Relaxed crystal structures

KAgV2O6 (C2/c), relaxed in r2SCAN+rVV10:
{"group": "C2/c", "cell": {"a": 10.622, "b": 9.866, "c": 5.746, "beta": 103.32}, "sites": [["K", "4e", 0, 0.1971, 0.25], ["Ag", "4e", 0, 0.5955, 0.25], ["V", "8f", 0.2111, 0.0875, 0.7741], ["O", "8f", 0.1289, 0.4142, 0.1586], ["O", "8f", 0.1564, 0.2422, 0.7106], ["O", "8f", 0.1503, 0.0162, 0.0147]]}

MgV2O6 (C2/m), relaxed in r2SCAN+rVV10:
{"group": "C2/m", "cell": {"a": 9.247, "b": 3.454, "c": 6.673, "beta": 113.09}, "sites": [["Mg", "2a", 0, 0, 0], ["V", "4i", 0.8113, 0, 0.3474], ["O", "4i", 0.9679, 0, 0.2828], ["O", "4i", 0.6544, 0, 0.112], ["O", "4i", 0.3101, 0, 0.4381]]}

VSbO4 (C2/c), relaxed in r2SCAN+rVV10:
{"group": "I2/a", "cell": {"a": 4.987, "b": 11.758, "c": 5.232, "beta": 90.5}, "sites": [["Sb", "4e", 0.25, 0.6507, 0], ["V", "4e", 0.25, 0.136, 0], ["O", "8f", 0.5206, 0.2154, 0.1598], ["O", "8f", 0.381, 0.4428, 0.2744]]}

VSbO4 (Pna21), relaxed in r2SCAN+rVV10:
{"group": "Pna2_1", "cell": {"a": 5.477, "b": 4.747, "c": 11.251}, "sites": [["Sb", "4a", 0.9822, 0.0419, 0.003], ["V", "4a", 0.4075, 0.0067, 0.2529], ["O", "4a", 0.319, 0.1563, 0.1025], ["O", "4a", 0.1183, 0.7168, 0.2067], ["O", "4a", 0.0689, 0.219, 0.3034], ["O", "4a", 0.3429, 0.8381, 0.4058]]}

RbSnVO4 (P3), relaxed in r2SCAN+rVV10:
{"group": "P3", "cell": {"a": 5.603, "c": 5.113}, "sites": [["Rb", "1a", 0, 0, 0.7], ["Sn", "1c", "2/3", "1/3", 0.2562], ["V", "1b", "1/3", "2/3", 0.1243], ["O", "1b", "1/3", "2/3", 0.4441], ["O", "3d", 0.5779, 0.5815, 0.0205]]}

KSnVO4 (P213), relaxed in r2SCAN+rVV10:
{"group": "P2_13", "cell": {"a": 7.957}, "sites": [["K", "4a", 0.5414, 0.5414, 0.5414], ["Sn", "4a", 0.8003, 0.8003, 0.8003], ["V", "4a", 0.0529, 0.0529, 0.0529], ["O", "4a", 0.1706, 0.1706, 0.1706], ["O", "12b", 0.893, 0.6036, 0.6545]]}

CsSnVO4 (P3m1), relaxed in r2SCAN+rVV10:
{"group": "P3m1", "cell": {"a": 5.746, "c": 5.258}, "sites": [["Cs", "1a", 0, 0, 0], ["Sn", "1b", "1/3", "2/3", 0.4745], ["V", "1c", "2/3", "1/3", 0.5995], ["O", "1c", "2/3", "1/3", 0.2891], ["O", "3d", 0.5013, 0.4987, 0.7074]]}

CsSnVO4 (P-3m1), relaxed in r2SCAN+rVV10:
{"group": "P-3m1", "cell": {"a": 5.736, "c": 10.883}, "sites": [["Cs", "1a", 0, 0, 0], ["Cs", "1b", 0, 0, 0.5], ["Sn", "2d", "1/3", "2/3", 0.7305], ["V", "2d", "1/3", "2/3", 0.2125], ["O", "2d", "1/3", "2/3", 0.3635], ["O", "6i", 0.4981, 0.5019, 0.1595]]}

CsSnVO4 (P3m1), relaxed in r2SCAN:
{"group": "P3m1", "cell": {"a": 5.765, "c": 5.658}, "sites": [["Cs", "1a", 0, 0, 0], ["Sn", "1b", "1/3", "2/3", 0.5003], ["V", "1c", "2/3", "1/3", 0.6129], ["O", "1c", "2/3", "1/3", 0.3247], ["O", "3d", 0.5019, 0.4981, 0.715]]}

CsGeVO4 (P3m1), relaxed in r2SCAN+rVV10:
{"group": "P3m1", "cell": {"a": 5.573, "c": 5.178}, "sites": [["Cs", "1a", 0, 0, 0], ["Ge", "1b", "1/3", "2/3", 0.4685], ["V", "1c", "2/3", "1/3", 0.56], ["O", "1c", "2/3", "1/3", 0.2467], ["O", "3d", 0.4956, 0.5044, 0.669]]}

CsSnVO4 (P63mc), relaxed in r2SCAN+rVV10:
{"group": "P6_3mc", "cell": {"a": 5.741, "c": 10.83}, "sites": [["Cs", "2a", 0, 0, 0], ["Sn", "2b", "1/3", "2/3", 0.2428], ["V", "2b", "1/3", "2/3", 0.801], ["O", "2b", "1/3", "2/3", 0.6505], ["O", "6c", 0.5018, 0.4982, 0.3551]]}

CaV2O6 (C2/m), relaxed in r2SCAN+rVV10:
{"group": "C2/m", "cell": {"a": 9.725, "b": 3.628, "c": 7.102, "beta": 105.17}, "sites": [["Ca", "2a", 0, 0, 0], ["V", "4i", 0.775, 0, 0.3337], ["O", "4i", 0.9295, 0, 0.286], ["O", "4i", 0.6493, 0, 0.1213], ["O", "4i", 0.259, 0, 0.4015]]}

MgV2O6 (Pbcn), relaxed in r2SCAN+rVV10:
{"group": "Pbcn", "cell": {"a": 13.51, "b": 5.546, "c": 4.787}, "sites": [["Mg", "4c", 0, 0.1823, 0.25], ["V", "8d", 0.1624, 0.3156, 0.7549], ["O", "8d", 0.0983, 0.4009, 0.4515], ["O", "8d", 0.0837, 0.1209, 0.8983], ["O", "8d", 0.2538, 0.137, 0.5973]]}
